Relaxed structures from a DFT study of these cases:
- dicarbonyl(methylcyclopentadienyl)(nitrosyl)molybdenum adsorbed on a full inhibitor layer of butanethiol (bound by BuSH → C4H9* + S* + ½ H2; 2.7 per nm²) on bare W(110)
- the reaction Mo(MeCp)(CO)2(NO) → Mo(MeCp)(CO)(NO)* + CO* (Mo(MeCp)(CO)2(NO) = dicarbonyl(methylcyclopentadienyl)(nitrosyl)molybdenum) at a full inhibitor layer of butanethiol (bound by BuSH → C4H9* + S* + ½ H2; 2.7 per nm²) on bare W(110)
- the reaction Mo(MeCp)(CO)2(NO) → O* + C8H7MoNO2* (Mo(MeCp)(CO)2(NO) = dicarbonyl(methylcyclopentadienyl)(nitrosyl)molybdenum) at a full inhibitor layer of butanethiol (bound by BuSH → C4H9* + S* + ½ H2; 2.7 per nm²) on bare W(110)
- the reaction [S]* + Mo(MeCp)(CO)2(NO) → [S]Mo(MeCp)(CO)(NO)* + CO (Mo(MeCp)(CO)2(NO) = dicarbonyl(methylcyclopentadienyl)(nitrosyl)molybdenum) at a full inhibitor layer of butanethiol (bound by BuSH → C4H9* + S* + ½ H2; 2.7 per nm²) on bare W(110)
- dicarbonyl(methylcyclopentadienyl)(nitrosyl)molybdenum adsorbed on a full inhibitor layer of butanethiol (bound by BuSH → C4H9* + S* + ½ H2; 2.7 per nm²), less one molecule per cell, on bare W(110)
- the reaction Mo(MeCp)(CO)2(NO) → O* + C8H7MoNO2* (Mo(MeCp)(CO)2(NO) = dicarbonyl(methylcyclopentadienyl)(nitrosyl)molybdenum) at a full inhibitor layer of butanethiol (bound by BuSH → C4H9* + S* + ½ H2; 2.7 per nm²), less one molecule per cell, on bare W(110)

They can include metastable forms and reference structures, such as a clean host or a free molecule. Learned potentials proposed many of the starting structures, and made any amorphous part.

A slab (C20H34MoNO3S3W84), relaxed in r2SCAN+rVV10 with the first 42 atoms held:
146
Lattice="12.9382 0 0 -5.9863 11.47 0 0 0 27.5" pbc="T T F"
W 3.862 0.273 6
W 11.586 0.819 6
W 6.373 1.365 6
W 1.159 1.912 6
W 8.883 2.458 6
W 3.669 3.004 6
W -1.545 3.55 6
W 6.179 4.096 6
W 0.965 4.643 6
W 8.69 5.189 6
W 3.476 5.735 6
W -1.738 6.281 6
W 5.986 6.827 6
W 0.772 7.374 6
W 8.497 7.92 6
W 3.283 8.466 6
W -1.931 9.012 6
W 5.793 9.558 6
W 0.579 10.104 6
W -4.635 10.651 6
W 3.09 11.197 6
W 0 0 8.235
W 7.724 0.546 8.235
W 2.51 1.092 8.235
W 10.235 1.639 8.235
W 5.021 2.185 8.235
W -0.193 2.731 8.235
W 7.531 3.277 8.235
W 2.317 3.823 8.235
W 10.042 4.37 8.235
W 4.828 4.916 8.235
W -0.386 5.462 8.235
W 7.338 6.008 8.235
W 2.124 6.554 8.235
W -3.09 7.101 8.235
W 4.635 7.647 8.235
W -0.579 8.193 8.235
W 7.145 8.739 8.235
W 1.931 9.285 8.235
W -3.283 9.832 8.235
W 4.441 10.378 8.235
W -0.772 10.924 8.235
W 3.88 0.248 10.448
W -1.545 3.547 10.416
W 5.97 6.841 10.435
W 11.591 0.824 10.479
W 6.378 1.375 10.463
W 1.165 1.898 10.469
W 8.877 2.459 10.483
W 3.671 2.994 10.48
W 6.179 4.107 10.485
W 0.976 4.633 10.472
W 8.681 5.204 10.483
W 3.471 5.73 10.485
W -1.747 6.282 10.501
W 0.774 7.367 10.491
W 8.486 7.924 10.487
W 3.275 8.464 10.475
W -1.948 8.99 10.492
W 5.799 9.571 10.476
W 0.58 10.113 10.457
W -4.632 10.657 10.497
W 3.096 11.203 10.483
W 2.605 1.08 12.606
W 5.065 2.195 12.639
W -0.238 2.777 12.606
W 10.061 4.304 12.61
W 4.801 4.89 12.616
W 7.117 8.713 12.628
W 1.915 9.222 12.645
W 4.467 10.438 12.639
W -0.743 10.92 12.585
W 0.057 0.025 12.727
W 7.771 0.53 12.654
W 10.248 1.64 12.71
W 7.519 3.286 12.676
W 2.335 3.807 12.662
W -0.424 5.449 12.659
W 7.269 6.053 12.656
W 2.132 6.527 12.73
W -3.125 7.082 12.735
W 4.623 7.68 12.651
W -0.571 8.242 12.664
W -3.308 9.822 12.746
C 9.44 0.384 14.408
S 1.256 2.043 14.351
S 8.509 4.88 14.374
S -1.36 6.854 14.438
C 2.903 7.839 14.39
C -5.049 9.953 14.394
H 10.596 2.304 14.597
H 1.721 5.921 14.586
H 2.465 8.857 14.648
H 8.345 0.258 14.674
H 3.984 7.933 14.709
H 7.251 9.088 14.735
H -2.8 9.843 14.714
H 7.25 10.837 14.707
H 3.921 10.877 14.729
H 4.26 2.306 15.137
C 10.015 1.527 15.231
C 2.216 6.773 15.221
C -3.798 9.978 15.272
H -1.16 11.158 15.522
H 9.195 2.139 15.616
H 3.981 5.643 15.642
C 5.099 1.907 15.705
H 1.331 7.191 15.71
H -3.686 10.974 15.711
C 5.377 0.525 15.932
H 11.814 0.569 15.894
H -3.912 7.921 15.87
H 2.038 4.136 16.135
C 3.109 6.018 16.195
C 10.997 1.154 16.33
H -0.877 3.038 16.315
C 6.054 2.667 16.425
H 6.13 3.744 16.433
C -3.793 8.898 16.351
H 1.949 10.342 16.493
H -1.648 8.76 16.572
C 6.503 0.424 16.79
C 2.374 4.872 16.872
H 3.484 6.73 16.939
H 10.483 0.499 17.045
C 11.548 2.389 17.029
H -4.674 9.056 16.983
C 6.92 1.755 17.098
C -2.53 8.928 17.196
C 1.182 10.628 17.22
H 0.465 9.809 17.281
H 1.493 5.23 17.41
H 10.743 2.971 17.486
H 3.017 4.355 17.585
H 7.761 2.021 17.724
H -2.416 9.892 17.699
H -0.676 2.119 17.807
O 1.774 1.125 17.989
Mo 4.736 1.496 18.002
H -2.549 8.149 17.959
N 2.935 1.285 18.05
H 1.668 10.738 18.19
C 4.712 3.004 19.286
C 5.027 0.235 19.495
O 4.711 3.91 19.995
O -0.75 10.921 20.311

A slab (C20H34MoNO3S3W84), relaxed in r2SCAN+rVV10 with the first 42 atoms held:
146
Lattice="12.9382 0 0 -5.9863 11.47 0 0 0 27.5" pbc="T T F"
W 3.862 0.273 6
W 11.586 0.819 6
W 6.373 1.365 6
W 1.159 1.912 6
W 8.883 2.458 6
W 3.669 3.004 6
W -1.545 3.55 6
W 6.179 4.096 6
W 0.965 4.643 6
W 8.69 5.189 6
W 3.476 5.735 6
W -1.738 6.281 6
W 5.986 6.827 6
W 0.772 7.374 6
W 8.497 7.92 6
W 3.283 8.466 6
W -1.931 9.012 6
W 5.793 9.558 6
W 0.579 10.104 6
W -4.635 10.651 6
W 3.09 11.197 6
W 0 0 8.235
W 7.724 0.546 8.235
W 2.51 1.092 8.235
W 10.235 1.639 8.235
W 5.021 2.185 8.235
W -0.193 2.731 8.235
W 7.531 3.277 8.235
W 2.317 3.823 8.235
W 10.042 4.37 8.235
W 4.828 4.916 8.235
W -0.386 5.462 8.235
W 7.338 6.008 8.235
W 2.124 6.554 8.235
W -3.09 7.101 8.235
W 4.635 7.647 8.235
W -0.579 8.193 8.235
W 7.145 8.739 8.235
W 1.931 9.285 8.235
W -3.283 9.832 8.235
W 4.441 10.378 8.235
W -0.772 10.924 8.235
W 3.885 0.273 10.446
W -1.542 3.542 10.413
W 5.98 6.859 10.425
W 11.596 0.819 10.476
W 6.372 1.356 10.504
W 1.164 1.899 10.484
W 8.866 2.447 10.509
W 3.651 2.995 10.481
W 6.169 4.091 10.505
W 0.971 4.629 10.451
W 8.684 5.202 10.478
W 3.465 5.734 10.48
W -1.745 6.269 10.494
W 0.771 7.355 10.478
W 8.483 7.897 10.463
W 3.269 8.47 10.458
W -1.942 8.987 10.497
W 5.798 9.565 10.477
W 0.591 10.118 10.466
W -4.637 10.628 10.503
W 3.09 11.206 10.473
W 2.562 0.972 12.622
W -0.226 2.746 12.617
W 10.076 4.305 12.599
W 4.839 4.98 12.602
W -0.385 5.404 12.649
W 7.26 6.086 12.641
W 4.606 7.69 12.626
W 1.934 9.237 12.616
W -3.305 9.778 12.621
W 4.395 10.451 12.588
W 10.258 1.65 12.691
W 5.024 2.141 12.726
W 7.555 3.357 12.734
W 2.347 3.79 12.704
W 2.114 6.529 12.684
W -0.554 8.189 12.653
W 7.083 8.787 12.73
W -5.936 11.445 12.725
W 7.655 0.536 12.801
W -3.136 7.072 12.759
W -0.826 10.833 12.774
O 4.067 3.675 13.858
N 6.791 2.062 14.013
C 2.895 7.844 14.344
C 9.614 0.385 14.399
S 1.271 2.024 14.356
S 8.629 5.087 14.363
S -1.332 6.777 14.406
H 10.622 2.383 14.556
H 1.72 5.933 14.566
H 2.484 8.854 14.628
C -1.305 10.068 14.577
H 8.54 0.226 14.679
H 3.987 7.923 14.653
C 6.967 9.932 14.676
H 6.736 11.049 14.692
H 4.09 10.9 14.764
H 6.012 9.567 15.081
Mo 5.847 0.778 15.203
C 10.081 1.588 15.201
C 2.21 6.791 15.192
H -3.889 9.715 15.28
H 9.201 2.138 15.553
O -1.655 9.548 15.585
H 3.58 2.788 15.738
H 3.921 5.588 15.671
H 1.326 7.23 15.664
H 7.75 7.584 15.72
C -4.886 9.707 15.733
C 1.109 10.877 15.772
H 11.928 0.796 15.963
C 3.084 6.059 16.198
C 11.054 1.33 16.343
C 4.266 2.178 16.295
H -0.954 3.284 16.282
H 1.837 4.287 16.3
O 1.765 10.089 16.338
H 3.176 0.245 16.494
H 6.042 3.51 16.501
C 7.838 8.385 16.463
H -4.887 10.524 16.471
C 4.053 0.838 16.703
C 5.565 2.563 16.715
H 3.51 6.803 16.879
H -3.046 7.891 16.933
C 11.49 2.629 17.005
C 2.284 5.023 16.976
H 6.869 8.429 16.976
H 10.564 0.664 17.063
C 5.212 0.402 17.395
C 6.166 1.482 17.417
H 10.633 3.172 17.411
H 1.471 5.497 17.531
C -3.991 8.053 17.451
H 8.134 2.256 17.748
H 2.913 4.484 17.685
H -0.749 2.442 17.821
H -0.634 10.899 17.84
H 8.711 7.152 18.019
H 7.946 0.543 18.166
C 7.453 1.515 18.17
H -3.842 8.869 18.165
H 7.269 1.79 19.213

A slab (C20H34MoNO3S3W84), relaxed in r2SCAN+rVV10 with the first 42 atoms held:
146
Lattice="12.9382 0 0 -5.9863 11.47 0 0 0 27.5" pbc="T T F"
W 3.862 0.273 6
W 11.586 0.819 6
W 6.373 1.365 6
W 1.159 1.912 6
W 8.883 2.458 6
W 3.669 3.004 6
W -1.545 3.55 6
W 6.179 4.096 6
W 0.965 4.643 6
W 8.69 5.189 6
W 3.476 5.735 6
W -1.738 6.281 6
W 5.986 6.827 6
W 0.772 7.374 6
W 8.497 7.92 6
W 3.283 8.466 6
W -1.931 9.012 6
W 5.793 9.558 6
W 0.579 10.104 6
W -4.635 10.651 6
W 3.09 11.197 6
W 0 0 8.235
W 7.724 0.546 8.235
W 2.51 1.092 8.235
W 10.235 1.639 8.235
W 5.021 2.185 8.235
W -0.193 2.731 8.235
W 7.531 3.277 8.235
W 2.317 3.823 8.235
W 10.042 4.37 8.235
W 4.828 4.916 8.235
W -0.386 5.462 8.235
W 7.338 6.008 8.235
W 2.124 6.554 8.235
W -3.09 7.101 8.235
W 4.635 7.647 8.235
W -0.579 8.193 8.235
W 7.145 8.739 8.235
W 1.931 9.285 8.235
W -3.283 9.832 8.235
W 4.441 10.378 8.235
W -0.772 10.924 8.235
W 3.88 0.248 10.448
W -1.545 3.547 10.416
W 5.969 6.84 10.434
W 11.592 0.823 10.48
W 6.378 1.375 10.464
W 1.166 1.898 10.469
W 8.876 2.458 10.483
W 3.671 2.994 10.48
W 6.179 4.107 10.485
W 0.976 4.633 10.471
W 8.68 5.204 10.483
W 3.471 5.73 10.485
W -1.748 6.282 10.502
W 0.773 7.368 10.491
W 8.486 7.925 10.487
W 3.275 8.464 10.475
W -1.948 8.99 10.492
W 5.799 9.571 10.476
W 0.581 10.113 10.458
W -4.632 10.657 10.498
W 3.096 11.204 10.483
W 2.609 1.08 12.607
W 5.067 2.195 12.64
W -0.238 2.778 12.605
W 10.062 4.301 12.608
W 4.801 4.891 12.615
W 7.115 8.713 12.627
W 1.916 9.223 12.645
W 4.468 10.437 12.639
W -0.743 10.919 12.585
W 0.061 0.027 12.729
W 7.77 0.53 12.656
W 10.248 1.64 12.708
W 7.518 3.288 12.676
W 2.334 3.805 12.662
W -0.423 5.45 12.659
W 7.266 6.053 12.655
W 2.132 6.527 12.728
W -3.128 7.078 12.738
W 4.623 7.68 12.652
W -0.57 8.243 12.663
W -3.309 9.82 12.747
S 1.247 2.029 14.349
C 9.442 0.382 14.405
S 8.518 4.897 14.371
S -1.357 6.854 14.438
C 2.9 7.838 14.39
C -5.046 9.95 14.392
H 10.599 2.299 14.603
H 1.726 5.914 14.581
H 8.346 0.256 14.671
H 3.981 7.933 14.707
H 2.46 8.855 14.652
H 7.256 9.083 14.733
H -2.796 9.852 14.711
H 7.251 10.833 14.703
H 3.921 10.873 14.724
C 10.019 1.52 15.233
H 4.269 2.324 15.156
C 2.219 6.766 15.218
C -3.795 9.98 15.269
H -1.138 11.172 15.503
H 9.2 2.129 15.624
H 3.996 5.654 15.629
C 5.106 1.92 15.723
H 1.333 7.177 15.711
H -3.688 10.976 15.709
C 5.391 0.535 15.929
H 11.819 0.556 15.885
H -3.904 7.923 15.868
H 2.069 4.119 16.103
C 3.12 6.012 16.185
C 11.002 1.136 16.328
H -0.87 3.019 16.334
C -3.782 8.9 16.348
C 6.055 2.673 16.457
H 6.123 3.751 16.482
H 1.991 10.374 16.477
H -1.635 8.768 16.552
C 6.515 0.427 16.788
C 2.398 4.85 16.849
H 3.485 6.72 16.938
H 10.49 0.472 17.036
C 11.553 2.362 17.041
H -4.659 9.058 16.986
C 6.924 1.756 17.118
C -2.513 8.932 17.183
H 0.504 9.8 17.231
C 1.208 10.632 17.198
H 1.514 5.191 17.392
H 10.747 2.94 17.502
H 3.048 4.33 17.554
H 7.764 2.016 17.748
H -2.398 9.894 17.688
H -0.673 2.084 17.817
H -2.522 8.15 17.944
O 1.793 1.018 17.957
N 2.947 1.213 18.042
Mo 4.742 1.468 18.014
H 1.677 10.728 18.178
C 4.674 2.972 19.303
C 5.046 0.205 19.504
O 4.646 3.875 20.015
O -0.731 10.893 20.321

A slab (C20H34MoNO3S3W84), relaxed in r2SCAN+rVV10 with the first 42 atoms held:
146
Lattice="12.9382 0 0 -5.9863 11.47 0 0 0 27.5" pbc="T T F"
W 3.862 0.273 6
W 11.586 0.819 6
W 6.373 1.365 6
W 1.159 1.912 6
W 8.883 2.458 6
W 3.669 3.004 6
W -1.545 3.55 6
W 6.179 4.096 6
W 0.965 4.643 6
W 8.69 5.189 6
W 3.476 5.735 6
W -1.738 6.281 6
W 5.986 6.827 6
W 0.772 7.374 6
W 8.497 7.92 6
W 3.283 8.466 6
W -1.931 9.012 6
W 5.793 9.558 6
W 0.579 10.104 6
W -4.635 10.651 6
W 3.09 11.197 6
W 0 0 8.235
W 7.724 0.546 8.235
W 2.51 1.092 8.235
W 10.235 1.639 8.235
W 5.021 2.185 8.235
W -0.193 2.731 8.235
W 7.531 3.277 8.235
W 2.317 3.823 8.235
W 10.042 4.37 8.235
W 4.828 4.916 8.235
W -0.386 5.462 8.235
W 7.338 6.008 8.235
W 2.124 6.554 8.235
W -3.09 7.101 8.235
W 4.635 7.647 8.235
W -0.579 8.193 8.235
W 7.145 8.739 8.235
W 1.931 9.285 8.235
W -3.283 9.832 8.235
W 4.441 10.378 8.235
W -0.772 10.924 8.235
W 3.858 0.274 10.444
W -1.557 3.556 10.399
W 0.966 4.637 10.45
W 5.992 6.844 10.426
W 3.307 8.445 10.431
W 0.612 10.103 10.437
W 11.579 0.816 10.48
W 6.366 1.355 10.501
W 1.148 1.929 10.453
W 8.862 2.437 10.517
W 3.638 2.984 10.5
W 6.168 4.068 10.524
W 8.685 5.209 10.473
W 3.477 5.716 10.485
W -1.741 6.299 10.513
W 0.791 7.363 10.491
W 8.497 7.932 10.5
W -1.943 8.997 10.505
W 5.796 9.553 10.455
W -4.633 10.644 10.508
W 3.092 11.184 10.476
W 12.886 0.022 12.595
W -0.231 2.78 12.594
W 10.078 4.3 12.598
W 4.845 4.945 12.62
W -0.395 5.441 12.644
W 7.279 6.05 12.635
W 4.627 7.694 12.609
W 4.428 10.418 12.63
W -0.814 10.84 12.587
W 2.503 0.969 12.657
W 10.236 1.637 12.693
W 7.571 3.365 12.72
W 2.355 3.783 12.707
W 2.139 6.529 12.69
W -0.567 8.238 12.678
W 7.112 8.731 12.682
W 1.957 9.237 12.671
W 7.684 0.502 12.799
W 5.043 2.096 12.822
W -3.096 7.073 12.763
W -3.41 9.811 12.868
O 4.074 3.646 13.9
N 6.768 2.023 13.971
C 0.679 10.082 14.048
C 4.191 0.345 14.243
C 9.598 0.345 14.442
S 1.241 2.24 14.353
S 8.672 5.121 14.376
S -1.288 6.815 14.448
C 2.968 7.779 14.38
O -3.028 11.361 14.478
H 10.671 2.308 14.605
H 1.789 5.866 14.571
H 4.063 7.835 14.67
H 2.592 8.789 14.686
H 7.138 8.879 14.728
C -4.787 9.397 14.708
H 4.124 10.845 14.72
H 8.557 0.164 14.802
Mo 5.91 0.659 15.141
H -5.03 10.406 15.071
C 2.261 6.721 15.206
C 10.178 1.497 15.251
O 0.516 10.159 15.35
H -3.829 7.642 15.537
H 12.068 0.611 15.716
H 9.363 2.053 15.726
H 4.017 5.589 15.69
H 1.374 7.154 15.676
C -3.994 8.689 15.808
H -2.996 9.14 15.89
H 4.483 3.076 16.194
C 3.146 6 16.214
C 11.252 1.105 16.256
H -0.78 3.07 16.344
H 2.08 4.115 16.265
H 7.154 3.105 16.39
C 5.095 2.289 16.612
H 2.524 1.182 16.658
C 6.511 2.305 16.727
H 10.834 0.358 16.942
H 3.524 6.749 16.919
C -1.164 2.309 17.028
C 2.4 4.9 16.955
C 4.609 1.049 17.137
H 7.275 8.233 17.079
C 6.923 1.06 17.247
C 8.244 8.741 17.164
H -2.957 11.08 17.282
C 3.184 0.685 17.368
H 7.939 0.735 17.415
H 1.507 5.295 17.447
H -4.918 9.783 17.422
C 5.743 0.286 17.485
H 10.98 2.766 17.624
H -0.354 2.026 17.702
H 3.029 4.441 17.72
H -0.261 10.735 17.835
H -3.639 7.052 18.015
C -3.862 8.093 18.262
H 2.893 0.99 18.378
H -2.906 8.61 18.382
H 8.563 8.109 19.225
